Relaxed surfaces of SbTiVO6 (P42nm)

Miller indices refer to the conventional cell with roughly a = 4.6 Å, c = 9.1 Å. A slab's termination, or an adsorbate's site, needn't be the most stable one. Unless it was free, the lattice is the bulk crystal's, which may come from another functional.

A (110) slab (72 O, 12 Sb, 12 Ti and 12 V atoms), relaxed in r2SCAN+U with the first 36 atoms held:
108
Lattice="6.5359 0 0 0 18.2895 0 0 0 23.825" pbc="T T F"
O 6.51 1.515 6.166
O 0.023 4.594 6.239
O 6.513 7.581 6.219
O 6.509 10.659 6.165
O 0.023 13.738 6.238
O 6.512 16.726 6.219
Ti 6.482 3.019 7.241
Sb 3.287 4.614 7.198
V 0.005 6.098 7.207
Ti 6.482 12.164 7.24
Sb 3.287 13.758 7.196
V 0.004 15.243 7.208
O 4.47 0.035 7.261
O 2.012 2.699 7.263
O 1.977 6.317 7.31
O 4.539 6.252 7.292
O 4.47 9.18 7.261
O 2.011 11.844 7.262
O 4.539 15.397 7.292
O 1.977 15.462 7.31
Sb 6.524 0.01 7.399
O 4.572 2.907 7.383
O 2.012 9.112 7.354
Sb 6.524 9.155 7.398
O 4.571 12.051 7.382
O 2.012 18.257 7.354
V 3.262 1.542 7.571
Ti 3.247 7.636 7.584
V 3.262 10.687 7.57
Ti 3.246 16.78 7.584
O 6.53 1.505 8.713
O 0.05 4.59 8.672
O 6.482 7.664 8.722
O 6.53 10.649 8.712
O 0.05 13.736 8.671
O 6.482 16.808 8.722
O 3.241 13.708 9.214
O 3.26 4.544 9.286
O 3.284 1.55 9.43
O 3.291 7.626 9.42
O 3.291 10.672 9.413
O 3.278 16.804 9.419
Ti 3.286 3.218 10.647
Sb 3.263 9.173 10.644
O 5.233 12.239 10.65
Ti 3.274 12.455 10.624
V 3.262 15.186 10.631
O 5.251 15.255 10.636
Sb 3.251 0.023 10.69
V 6.533 1.518 10.666
O 1.338 3.074 10.663
O 5.232 3.101 10.668
Sb 0.031 4.585 10.665
O 1.304 6.14 10.67
V 3.274 6.052 10.677
O 5.253 6.109 10.686
Ti 6.524 7.668 10.671
O 1.315 9.114 10.68
O 5.212 9.128 10.691
V 6.534 10.691 10.66
O 1.312 12.224 10.66
Sb 0.011 13.73 10.667
O 1.276 15.281 10.658
Ti 6.507 16.778 10.656
O 1.3 18.239 10.685
O 5.208 18.258 10.686
O 3.285 1.547 11.932
O 3.277 7.668 11.932
O 3.267 10.723 11.936
O 3.268 13.724 11.855
O 3.275 16.758 11.939
O 3.257 4.554 12.039
O 6.534 1.491 12.624
O 6.522 7.704 12.617
O 6.532 10.707 12.631
O 6.473 16.768 12.624
O 0.068 4.58 12.653
O 6.528 13.767 12.685
V 3.266 10.773 13.684
Ti 3.232 16.66 13.747
V 3.259 1.49 13.782
Ti 3.277 7.684 13.762
Sb 0 9.212 13.941
Sb 6.517 18.264 13.924
O 4.571 2.9 13.952
O 4.547 6.282 14.033
O 1.993 6.385 14.043
O 2.057 9.248 14.022
O 4.482 9.256 14.034
O 2.009 18.175 13.994
O 2.019 2.643 14.103
Ti 6.474 2.998 14.08
Sb 3.296 4.623 14.093
V 0.026 6.127 14.13
O 2.047 12.153 14.099
O 4.476 12.151 14.115
Ti 6.532 12.226 14.117
V 6.507 15.207 14.137
O 2.007 15.266 14.136
O 4.457 18.247 14.07
O 4.486 15.262 14.151
Sb 3.255 13.708 14.877
O 0.037 4.617 15.069
O 6.513 7.632 15.111
O 6.513 16.678 15.113
O 6.49 1.487 15.153
O 0.004 10.713 15.177
O 6.523 13.718 15.175

A (110) slab with O2H added as an adsorbate (1 H, 74 O, 12 Sb, 12 Ti and 12 V atoms, net moment 1 μB), relaxed in r2SCAN+U with the first 36 atoms held:
111
Lattice="6.5359 0 0 0 18.2895 0 0 0 23.825" pbc="T T F"
O 6.51 1.515 6.166
O 0.023 4.594 6.239
O 6.513 7.581 6.219
O 6.509 10.659 6.165
O 0.023 13.738 6.238
O 6.512 16.726 6.219
Ti 6.482 3.019 7.241
Sb 3.287 4.614 7.198
V 0.005 6.098 7.207
Ti 6.482 12.164 7.24
Sb 3.287 13.758 7.196
V 0.004 15.243 7.208
O 4.47 0.035 7.261
O 2.012 2.699 7.263
O 1.977 6.317 7.31
O 4.539 6.252 7.292
O 4.47 9.18 7.261
O 2.011 11.844 7.262
O 4.539 15.397 7.292
O 1.977 15.462 7.31
Sb 6.524 0.01 7.399
O 4.572 2.907 7.383
O 2.012 9.112 7.354
Sb 6.524 9.155 7.398
O 4.571 12.051 7.382
O 2.012 18.257 7.354
V 3.262 1.542 7.571
Ti 3.247 7.636 7.584
V 3.262 10.687 7.57
Ti 3.246 16.78 7.584
O 6.53 1.505 8.713
O 0.05 4.59 8.672
O 6.482 7.664 8.722
O 6.53 10.649 8.712
O 0.05 13.736 8.671
O 6.482 16.808 8.722
O 3.266 4.556 9.29
O 3.253 13.701 9.266
O 3.29 1.555 9.419
O 3.299 7.655 9.413
O 3.293 10.672 9.438
O 3.281 16.784 9.417
O 1.307 6.121 10.63
Ti 0.002 7.647 10.643
V 0.008 10.68 10.639
O 1.331 12.242 10.634
O 5.222 12.249 10.644
Ti 3.276 12.356 10.608
Sb 3.255 0.038 10.661
V 0 1.529 10.663
O 1.338 3.072 10.658
O 5.237 3.096 10.67
Ti 3.287 3.253 10.665
Sb 0.032 4.584 10.664
V 3.279 6.077 10.697
O 5.26 6.098 10.662
O 1.312 9.116 10.655
Sb 3.274 9.135 10.738
O 5.236 9.127 10.688
Sb 0.013 13.732 10.654
V 3.266 15.19 10.66
O 5.239 15.247 10.665
O 1.295 15.273 10.675
Ti 6.513 16.81 10.657
O 1.303 18.238 10.664
O 5.212 18.256 10.671
O 3.282 1.546 11.913
O 3.244 10.749 11.917
O 3.278 16.784 11.916
O 3.261 7.599 11.954
O 3.264 13.677 12.029
O 3.259 4.533 12.059
O 0.007 1.493 12.611
O 0.046 7.61 12.562
O 0.045 10.723 12.574
O 6.492 16.792 12.612
O 0.073 4.578 12.66
O 0.003 13.717 12.659
O 4.554 9.197 13.586
V 3.27 10.667 13.74
Ti 3.248 16.798 13.736
V 3.273 1.554 13.761
Sb 0.018 9.153 13.799
O 2.032 9.204 13.778
Sb 6.527 0.005 13.922
O 4.586 2.869 13.961
O 4.58 6.225 14.026
Ti 3.327 7.672 13.975
O 2.004 11.856 14.031
O 4.52 11.882 14.002
O 1.983 15.402 14.015
O 4.529 15.393 14.038
O 2.014 18.231 13.99
O 2.014 2.691 14.065
Ti 6.494 3.022 14.094
Sb 3.293 4.638 14.125
V 0.047 6.101 14.112
O 2.017 6.306 14.076
Ti 6.534 12.14 14.077
Sb 3.255 13.782 14.078
V 6.519 15.233 14.115
O 4.48 18.287 14.063
O 6.521 7.629 15.038
O 0.045 4.59 15.089
O 6.454 10.601 15.125
O 6.529 13.689 15.081
O 6.525 16.688 15.1
O 6.521 1.493 15.163
O 3.483 8.446 15.764
O 3.529 9.882 15.772
H 4.473 10.05 15.978

A (110) slab with O2H added as an adsorbate (1 H, 74 O, 12 Sb, 12 Ti and 12 V atoms, net moment 1 μB), relaxed in r2SCAN+U with the first 36 atoms held:
111
Lattice="6.5359 0 0 0 18.2895 0 0 0 23.825" pbc="T T F"
O 6.51 1.515 6.166
O 0.023 4.594 6.239
O 6.513 7.581 6.219
O 6.509 10.659 6.165
O 0.023 13.738 6.238
O 6.512 16.726 6.219
Ti 6.482 3.019 7.241
Sb 3.287 4.614 7.198
V 0.005 6.098 7.207
Ti 6.482 12.164 7.24
Sb 3.287 13.758 7.196
V 0.004 15.243 7.208
O 4.47 0.035 7.261
O 2.012 2.699 7.263
O 1.977 6.317 7.31
O 4.539 6.252 7.292
O 4.47 9.18 7.261
O 2.011 11.844 7.262
O 4.539 15.397 7.292
O 1.977 15.462 7.31
Sb 6.524 0.01 7.399
O 4.572 2.907 7.383
O 2.012 9.112 7.354
Sb 6.524 9.155 7.398
O 4.571 12.051 7.382
O 2.012 18.257 7.354
V 3.262 1.542 7.571
Ti 3.247 7.636 7.584
V 3.262 10.687 7.57
Ti 3.246 16.78 7.584
O 6.53 1.505 8.713
O 0.05 4.59 8.672
O 6.482 7.664 8.722
O 6.53 10.649 8.712
O 0.05 13.736 8.671
O 6.482 16.808 8.722
O 3.26 4.534 9.292
O 3.256 13.704 9.271
O 3.288 1.568 9.409
O 3.296 7.666 9.411
O 3.294 10.663 9.425
O 3.286 16.8 9.409
O 1.283 0.006 10.618
Sb 3.256 0.045 10.647
O 5.236 0.029 10.615
O 1.295 3.029 10.634
O 5.271 3.057 10.643
O 1.309 6.118 10.621
O 5.25 6.089 10.646
Ti 6.533 7.683 10.64
V 0.007 10.69 10.635
O 1.331 12.242 10.625
O 5.231 12.26 10.639
V 3.268 15.183 10.641
V 6.535 1.554 10.675
Ti 3.285 3.248 10.665
Sb 0.03 4.612 10.652
V 3.276 6.088 10.695
O 1.304 9.109 10.66
O 5.239 9.122 10.683
Ti 3.282 12.336 10.664
Sb 0.023 13.726 10.653
O 1.294 15.293 10.658
O 5.246 15.255 10.655
Ti 6.512 16.778 10.655
Sb 3.271 9.156 10.754
O 3.285 1.563 11.882
O 3.263 7.588 11.937
O 3.265 10.76 11.9
O 3.289 16.797 11.88
O 3.25 4.506 12.04
O 3.248 13.683 12.03
O 6.532 1.451 12.474
O 0.072 4.574 12.642
O 0.018 7.586 12.562
O 0.037 10.731 12.571
O 0.04 13.729 12.644
O 6.471 16.831 12.575
O 4.548 9.178 13.578
V 3.267 1.553 13.732
Ti 3.245 16.771 13.72
O 1.981 9.134 13.761
Sb -0.001 9.157 13.782
V 3.241 10.645 13.826
O 4.597 2.879 13.897
O 2.008 18.261 13.929
Sb 6.524 18.275 13.936
O 4.477 0.035 14.023
O 2.001 2.698 14.007
O 4.566 6.209 13.999
Ti 3.299 7.685 13.973
O 4.559 12.074 13.967
O 4.533 15.393 14.012
O 1.957 15.485 13.976
Ti 6.492 3.091 14.077
Sb 3.293 4.638 14.145
V 0.03 6.139 14.098
O 2.004 6.277 14.055
O 1.988 11.83 14.085
Ti 6.46 12.142 14.052
Sb 3.266 13.735 14.103
V 6.533 15.213 14.113
O 6.503 7.609 15.039
O 6.524 1.517 15.092
O 0.023 4.58 15.091
O 6.402 10.588 15.109
O 0.032 13.739 15.076
O 6.503 16.719 15.104
O 3.514 8.41 15.764
O 3.58 9.853 15.798
H 4.531 10.006 15.992

A (110) slab with O2H added as an adsorbate (1 H, 74 O, 12 Sb, 12 Ti and 12 V atoms, net moment 1 μB), relaxed in r2SCAN+U with the first 36 atoms held:
111
Lattice="6.5359 0 0 0 18.2895 0 0 0 23.825" pbc="T T F"
O 6.51 1.515 6.166
O 0.023 4.594 6.239
O 6.513 7.581 6.219
O 6.509 10.659 6.165
O 0.023 13.738 6.238
O 6.512 16.726 6.219
Ti 6.482 3.019 7.241
Sb 3.287 4.614 7.198
V 0.005 6.098 7.207
Ti 6.482 12.164 7.24
Sb 3.287 13.758 7.196
V 0.004 15.243 7.208
O 4.47 0.035 7.261
O 2.012 2.699 7.263
O 1.977 6.317 7.31
O 4.539 6.252 7.292
O 4.47 9.18 7.261
O 2.011 11.844 7.262
O 4.539 15.397 7.292
O 1.977 15.462 7.31
Sb 6.524 0.01 7.399
O 4.572 2.907 7.383
O 2.012 9.112 7.354
Sb 6.524 9.155 7.398
O 4.571 12.051 7.382
O 2.012 18.257 7.354
V 3.262 1.542 7.571
Ti 3.247 7.636 7.584
V 3.262 10.687 7.57
Ti 3.246 16.78 7.584
O 6.53 1.505 8.713
O 0.05 4.59 8.672
O 6.482 7.664 8.722
O 6.53 10.649 8.712
O 0.05 13.736 8.671
O 6.482 16.808 8.722
O 3.263 4.55 9.287
O 3.255 13.695 9.275
O 3.285 1.557 9.425
O 3.297 7.667 9.412
O 3.293 10.663 9.43
O 3.283 16.787 9.415
O 1.306 6.122 10.626
Ti 6.531 7.664 10.626
V 0.008 10.684 10.632
O 1.329 12.235 10.628
O 5.231 12.25 10.646
Sb 3.255 0.029 10.666
V 0 1.533 10.653
O 1.33 3.079 10.671
O 5.241 3.104 10.679
Ti 3.287 3.244 10.653
Sb 0.029 4.597 10.652
V 3.275 6.08 10.686
O 5.254 6.096 10.651
O 1.302 9.101 10.668
O 5.239 9.116 10.69
Sb 3.27 9.156 10.75
Ti 3.28 12.336 10.661
Sb 0.021 13.726 10.655
V 3.266 15.178 10.652
O 5.245 15.243 10.67
O 1.293 15.278 10.675
Ti 6.509 16.797 10.659
O 1.301 18.245 10.677
O 5.214 18.269 10.672
O 3.289 1.552 11.918
O 3.257 7.59 11.938
O 3.255 10.749 11.914
O 3.287 16.777 11.913
O 3.246 13.673 12.042
O 3.253 4.52 12.055
O 0.007 1.507 12.637
O 0.021 7.562 12.574
O 0.046 10.712 12.575
O 6.467 16.798 12.609
O 0.067 4.601 12.667
O 0.038 13.696 12.657
O 4.553 9.149 13.556
Ti 3.247 16.761 13.741
V 3.261 1.524 13.758
Sb 0.007 9.132 13.772
O 1.987 9.102 13.794
V 3.231 10.639 13.835
O 4.599 2.904 13.944
Ti 3.342 7.69 13.94
Sb 6.526 18.265 13.942
Ti 6.491 2.961 14.048
O 4.596 6.201 13.965
O 1.943 6.256 13.988
O 4.553 12.056 13.975
Ti 6.448 12.135 14.045
O 4.525 15.377 14.045
O 1.956 15.477 14.004
O 2.011 18.259 13.975
O 4.47 0.035 14.074
O 2.028 2.704 14.094
Sb 3.322 4.602 14.098
V 0.102 6.077 14.102
O 1.977 11.795 14.116
Sb 3.256 13.735 14.103
V 6.532 15.21 14.131
O 6.509 7.534 15.037
O 0.04 4.681 15.087
O 6.381 10.541 15.108
O 0.031 13.721 15.081
O 6.499 16.716 15.128
O 6.517 1.513 15.158
O 3.58 8.389 15.741
O 3.635 9.831 15.787
H 4.596 9.994 15.947

A (110) slab with O2H added as an adsorbate (1 H, 74 O, 12 Sb, 12 Ti and 12 V atoms, net moment 1 μB), relaxed in r2SCAN+U with the first 36 atoms held:
111
Lattice="6.5359 0 0 0 18.2895 0 0 0 23.825" pbc="T T F"
O 6.51 1.515 6.166
O 0.023 4.594 6.239
O 6.513 7.581 6.219
O 6.509 10.659 6.165
O 0.023 13.738 6.238
O 6.512 16.726 6.219
Ti 6.482 3.019 7.241
Sb 3.287 4.614 7.198
V 0.005 6.098 7.207
Ti 6.482 12.164 7.24
Sb 3.287 13.758 7.196
V 0.004 15.243 7.208
O 4.47 0.035 7.261
O 2.012 2.699 7.263
O 1.977 6.317 7.31
O 4.539 6.252 7.292
O 4.47 9.18 7.261
O 2.011 11.844 7.262
O 4.539 15.397 7.292
O 1.977 15.462 7.31
Sb 6.524 0.01 7.399
O 4.572 2.907 7.383
O 2.012 9.112 7.354
Sb 6.524 9.155 7.398
O 4.571 12.051 7.382
O 2.012 18.257 7.354
V 3.262 1.542 7.571
Ti 3.247 7.636 7.584
V 3.262 10.687 7.57
Ti 3.246 16.78 7.584
O 6.53 1.505 8.713
O 0.05 4.59 8.672
O 6.482 7.664 8.722
O 6.53 10.649 8.712
O 0.05 13.736 8.671
O 6.482 16.808 8.722
O 3.258 4.569 9.279
O 3.26 13.695 9.274
O 3.287 1.556 9.431
O 3.292 7.668 9.414
O 3.294 10.664 9.43
O 3.291 16.767 9.411
Sb 3.264 0.007 10.638
Ti 3.279 3.274 10.616
O 1.301 6.112 10.638
O 5.249 6.094 10.65
Ti 6.533 7.664 10.64
V 0.007 10.682 10.636
O 1.333 12.237 10.627
O 5.233 12.255 10.648
V 0.002 1.526 10.663
O 1.335 3.074 10.66
O 5.223 3.09 10.664
Sb 0.019 4.589 10.661
V 3.272 6.097 10.701
O 1.303 9.106 10.665
O 5.237 9.117 10.69
Ti 3.282 12.331 10.658
Sb 0.025 13.725 10.656
V 3.271 15.17 10.659
O 5.251 15.25 10.677
O 1.299 15.28 10.666
Ti 6.522 16.789 10.664
O 1.317 18.25 10.662
O 5.213 18.267 10.672
Sb 3.27 9.154 10.758
O 3.269 1.537 11.928
O 3.262 10.756 11.91
O 3.279 16.784 11.911
O 3.264 4.524 12.046
O 3.254 7.591 11.952
O 3.248 13.68 12.041
O 0.008 1.5 12.618
O 0.022 7.577 12.569
O 0.045 10.72 12.575
O 6.513 16.824 12.607
O 0.028 4.56 12.664
O 0.054 13.718 12.653
O 4.546 9.167 13.574
V 3.277 1.536 13.684
Ti 3.276 16.76 13.744
Sb 0.001 9.143 13.784
O 1.984 9.131 13.788
V 3.244 10.651 13.831
Sb 0.006 0.013 13.942
O 2.069 0.029 14.029
O 4.477 0.039 14.04
O 2.023 2.691 14.011
O 4.527 2.699 13.997
O 4.555 6.216 14.027
Ti 3.306 7.708 13.989
O 4.564 12.072 13.965
Ti 6.466 12.146 14.044
O 4.548 15.393 14.03
O 1.974 15.5 14.018
Ti 0.009 3.012 14.104
Sb 3.266 4.669 14.09
V 0.012 6.101 14.104
O 2.006 6.245 14.079
O 1.991 11.827 14.103
Sb 3.273 13.73 14.104
V 0.016 15.231 14.13
O 6.51 7.586 15.035
O 0.009 4.545 15.089
O 6.393 10.578 15.106
O 0.039 13.746 15.078
O 6.513 16.744 15.117
O 0.005 1.518 15.182
O 3.55 8.434 15.769
O 3.621 9.877 15.796
H 4.585 10.03 15.943

A (110) slab with O2H added as an adsorbate (1 H, 74 O, 12 Sb, 12 Ti and 12 V atoms, net moment 1 μB), relaxed in r2SCAN+U with the first 36 atoms held:
111
Lattice="6.5359 0 0 0 18.2895 0 0 0 23.825" pbc="T T F"
O 6.51 1.515 6.166
O 0.023 4.594 6.239
O 6.513 7.581 6.219
O 6.509 10.659 6.165
O 0.023 13.738 6.238
O 6.512 16.726 6.219
Ti 6.482 3.019 7.241
Sb 3.287 4.614 7.198
V 0.005 6.098 7.207
Ti 6.482 12.164 7.24
Sb 3.287 13.758 7.196
V 0.004 15.243 7.208
O 4.47 0.035 7.261
O 2.012 2.699 7.263
O 1.977 6.317 7.31
O 4.539 6.252 7.292
O 4.47 9.18 7.261
O 2.011 11.844 7.262
O 4.539 15.397 7.292
O 1.977 15.462 7.31
Sb 6.524 0.01 7.399
O 4.572 2.907 7.383
O 2.012 9.112 7.354
Sb 6.524 9.155 7.398
O 4.571 12.051 7.382
O 2.012 18.257 7.354
V 3.262 1.542 7.571
Ti 3.247 7.636 7.584
V 3.262 10.687 7.57
Ti 3.246 16.78 7.584
O 6.53 1.505 8.713
O 0.05 4.59 8.672
O 6.482 7.664 8.722
O 6.53 10.649 8.712
O 0.05 13.736 8.671
O 6.482 16.808 8.722
O 3.261 4.559 9.287
O 3.253 13.675 9.272
O 3.285 1.549 9.416
O 3.296 7.682 9.411
O 3.295 10.673 9.416
O 3.282 16.783 9.411
O 1.301 6.126 10.614
O 5.256 6.098 10.639
Ti 6.533 7.615 10.637
O 1.279 9.161 10.621
O 5.263 9.174 10.641
V 0.006 10.68 10.646
O 1.295 12.192 10.603
O 5.263 12.207 10.619
Sb 0.021 13.739 10.645
V 3.265 15.179 10.648
Sb 3.253 0.033 10.663
V 6.533 1.527 10.661
O 1.334 3.069 10.653
O 5.233 3.097 10.662
Ti 3.284 3.25 10.669
Sb 0.029 4.575 10.659
V 3.275 6.087 10.681
Sb 3.27 9.169 10.741
Ti 3.28 12.337 10.663
O 5.239 15.234 10.659
O 1.297 15.269 10.662
Ti 6.509 16.816 10.659
O 1.3 18.236 10.662
O 5.212 18.258 10.661
O 3.282 1.55 11.904
O 3.259 7.608 11.918
O 3.261 10.772 11.878
O 3.282 16.775 11.9
O 3.25 4.537 12.044
O 3.242 13.656 12.022
O 0.017 7.606 12.531
O 0.032 10.692 12.457
O 6.534 1.498 12.603
O 0.07 4.588 12.646
O 0.04 13.718 12.637
O 6.476 16.797 12.605
O 4.554 9.196 13.531
O 1.976 9.156 13.726
Ti 3.243 16.77 13.729
V 3.266 1.548 13.757
Sb 6.535 9.132 13.79
V 3.243 10.653 13.805
Sb 6.523 0.016 13.918
O 4.581 2.883 13.94
O 4.566 12.072 13.921
O 4.563 6.225 13.997
Ti 3.303 7.688 13.961
O 1.975 11.838 14.033
Ti 6.467 12.213 14.048
O 1.965 15.449 13.987
O 4.53 15.37 14.016
O 2.008 18.238 13.972
O 4.476 0.01 14.056
O 2.009 2.69 14.052
Ti 6.483 3.018 14.089
Sb 3.285 4.644 14.119
V 0.031 6.091 14.095
O 2.002 6.31 14.052
Sb 3.268 13.733 14.132
V 6.531 15.266 14.106
O 6.495 7.61 15.025
O 0.034 4.587 15.078
O 6.397 10.6 15.051
O 0.017 13.719 15.076
O 6.505 16.709 15.103
O 6.514 1.501 15.163
O 3.528 8.454 15.739
O 3.624 9.897 15.75
H 4.589 10.041 15.889

A (110) slab with O2H added as an adsorbate (1 H, 74 O, 12 Sb, 12 Ti and 12 V atoms, net moment 1 μB), relaxed in r2SCAN+U with the first 36 atoms held:
111
Lattice="6.5359 0 0 0 18.2895 0 0 0 23.825" pbc="T T F"
O 6.51 1.515 6.166
O 0.023 4.594 6.239
O 6.513 7.581 6.219
O 6.509 10.659 6.165
O 0.023 13.738 6.238
O 6.512 16.726 6.219
Ti 6.482 3.019 7.241
Sb 3.287 4.614 7.198
V 0.005 6.098 7.207
Ti 6.482 12.164 7.24
Sb 3.287 13.758 7.196
V 0.004 15.243 7.208
O 4.47 0.035 7.261
O 2.012 2.699 7.263
O 1.977 6.317 7.31
O 4.539 6.252 7.292
O 4.47 9.18 7.261
O 2.011 11.844 7.262
O 4.539 15.397 7.292
O 1.977 15.462 7.31
Sb 6.524 0.01 7.399
O 4.572 2.907 7.383
O 2.012 9.112 7.354
Sb 6.524 9.155 7.398
O 4.571 12.051 7.382
O 2.012 18.257 7.354
V 3.262 1.542 7.571
Ti 3.247 7.636 7.584
V 3.262 10.687 7.57
Ti 3.246 16.78 7.584
O 6.53 1.505 8.713
O 0.05 4.59 8.672
O 6.482 7.664 8.722
O 6.53 10.649 8.712
O 0.05 13.736 8.671
O 6.482 16.808 8.722
O 3.258 4.556 9.265
O 3.26 13.689 9.292
O 3.289 1.517 9.427
O 3.291 7.651 9.412
O 3.293 10.708 9.405
O 3.292 16.797 9.412
V 0 1.537 10.645
O 1.339 3.088 10.636
O 5.235 3.114 10.64
Ti 3.288 3.209 10.63
O 1.303 6.149 10.649
O 1.287 9.151 10.612
Sb 3.259 9.19 10.649
O 5.24 9.173 10.618
O 1.296 12.17 10.615
O 5.273 12.202 10.636
Ti 3.286 12.392 10.645
Sb 0.035 13.755 10.645
O 1.304 15.273 10.643
Sb 0.033 4.582 10.655
V 3.276 6.046 10.655
O 5.253 6.111 10.654
Ti 6.518 7.634 10.656
V 0.002 10.698 10.673
O 5.256 15.234 10.656
V 3.277 15.251 10.739
Ti 6.518 16.829 10.653
O 1.292 18.255 10.653
Sb 3.254 18.276 10.742
O 5.226 18.266 10.682
O 3.293 1.596 11.885
O 3.292 7.659 11.884
O 3.284 10.709 11.879
O 3.26 4.548 12.016
O 3.228 13.629 12.025
O 3.272 16.77 11.978
O 0.008 10.6 12.477
O 0.006 1.555 12.586
O 0.063 4.598 12.636
O 6.49 7.691 12.572
O 0.087 13.686 12.627
O 6.531 16.779 12.588
V 3.273 1.544 13.721
Ti 3.258 7.633 13.725
V 3.268 10.697 13.729
O 1.996 0.028 13.79
O 4.594 15.305 13.794
Sb 0.012 0.024 13.859
O 4.522 0.094 13.92
O 4.588 2.932 13.931
O 2.017 9.122 13.933
Sb 6.534 9.13 13.938
O 4.608 12.022 13.878
O 1.977 6.339 13.981
O 4.556 6.271 13.995
O 4.489 9.184 14.022
O 2.01 11.842 14.017
O 1.98 15.413 14.036
O 2.028 2.732 14.052
Ti 6.501 3.002 14.059
Sb 3.299 4.598 14.104
V 0.015 6.074 14.107
Ti 6.498 12.225 14.06
Sb 3.329 13.79 14.109
V 0.007 15.257 14.053
Ti 3.247 16.815 14.143
O 6.524 1.514 15.125
O 0.037 4.617 15.076
O 6.522 7.584 15.108
O 6.528 10.667 15.089
O 6.529 13.747 15.068
O 6.428 16.75 15.08
O 2.957 17.423 15.905
O 3.91 16.363 16.097
H 4.809 16.778 16.084

A (110) slab with O2H added as an adsorbate (1 H, 74 O, 12 Sb, 12 Ti and 12 V atoms, net moment 1 μB), relaxed in r2SCAN+U with the first 36 atoms held:
111
Lattice="6.5359 0 0 0 18.2895 0 0 0 23.825" pbc="T T F"
O 6.51 1.515 6.166
O 0.023 4.594 6.239
O 6.513 7.581 6.219
O 6.509 10.659 6.165
O 0.023 13.738 6.238
O 6.512 16.726 6.219
Ti 6.482 3.019 7.241
Sb 3.287 4.614 7.198
V 0.005 6.098 7.207
Ti 6.482 12.164 7.24
Sb 3.287 13.758 7.196
V 0.004 15.243 7.208
O 4.47 0.035 7.261
O 2.012 2.699 7.263
O 1.977 6.317 7.31
O 4.539 6.252 7.292
O 4.47 9.18 7.261
O 2.011 11.844 7.262
O 4.539 15.397 7.292
O 1.977 15.462 7.31
Sb 6.524 0.01 7.399
O 4.572 2.907 7.383
O 2.012 9.112 7.354
Sb 6.524 9.155 7.398
O 4.571 12.051 7.382
O 2.012 18.257 7.354
V 3.262 1.542 7.571
Ti 3.247 7.636 7.584
V 3.262 10.687 7.57
Ti 3.246 16.78 7.584
O 6.53 1.505 8.713
O 0.05 4.59 8.672
O 6.482 7.664 8.722
O 6.53 10.649 8.712
O 0.05 13.736 8.671
O 6.482 16.808 8.722
O 3.255 4.55 9.269
O 3.261 13.706 9.29
O 3.284 1.517 9.431
O 3.287 7.642 9.416
O 3.29 10.698 9.422
O 3.288 16.791 9.416
V 6.532 1.532 10.642
O 1.335 3.082 10.645
O 5.232 3.109 10.64
Ti 3.286 3.206 10.627
Ti 3.287 12.39 10.634
Sb 0.036 13.738 10.646
Ti 6.515 16.811 10.642
Sb 0.029 4.583 10.659
V 3.273 6.04 10.662
O 1.301 6.135 10.665
O 5.249 6.101 10.665
Ti 6.514 7.654 10.658
O 1.304 9.102 10.667
O 5.216 9.124 10.673
Sb 3.257 9.175 10.667
V 0.001 10.677 10.65
O 1.331 12.217 10.65
O 5.242 12.249 10.671
V 3.275 15.238 10.731
O 5.256 15.237 10.664
O 1.301 15.277 10.652
O 1.291 18.252 10.662
Sb 3.252 18.274 10.736
O 5.221 18.262 10.677
O 3.298 1.583 11.897
O 3.287 7.638 11.915
O 3.286 10.696 11.917
O 3.259 4.535 12.029
O 3.236 13.645 12.045
O 3.278 16.771 11.986
O 6.513 1.541 12.587
O 6.484 7.657 12.604
O 0.015 10.649 12.634
O 6.504 16.775 12.584
O 0.049 4.574 12.652
O 0.09 13.714 12.655
V 3.261 1.54 13.728
Ti 3.25 7.621 13.744
O 1.969 0.006 13.77
Sb 6.517 0.004 13.841
V 3.267 10.671 13.756
O 4.656 15.281 13.795
Sb 6.531 9.119 13.941
O 4.598 12.034 13.935
O 1.923 15.383 13.943
O 4.497 0.048 13.975
O 4.573 2.904 13.959
O 1.971 6.322 14.009
O 4.542 6.251 14.031
O 2.016 9.117 13.98
Ti 6.489 12.098 14.04
O 2.012 2.705 14.061
Ti 6.486 2.992 14.066
Sb 3.283 4.594 14.101
V 0.004 6.068 14.124
O 4.477 9.184 14.069
O 2.031 11.864 14.097
Sb 3.294 13.741 14.079
V 6.488 15.189 14.065
Ti 3.189 16.816 14.087
O 6.515 1.469 15.125
O 0.029 4.589 15.085
O 6.513 7.573 15.125
O 6.526 13.82 15.08
O 6.461 16.662 15.06
O 6.522 10.654 15.157
O 2.831 17.339 15.872
O 3.812 16.302 16.049
H 4.673 16.764 16.15
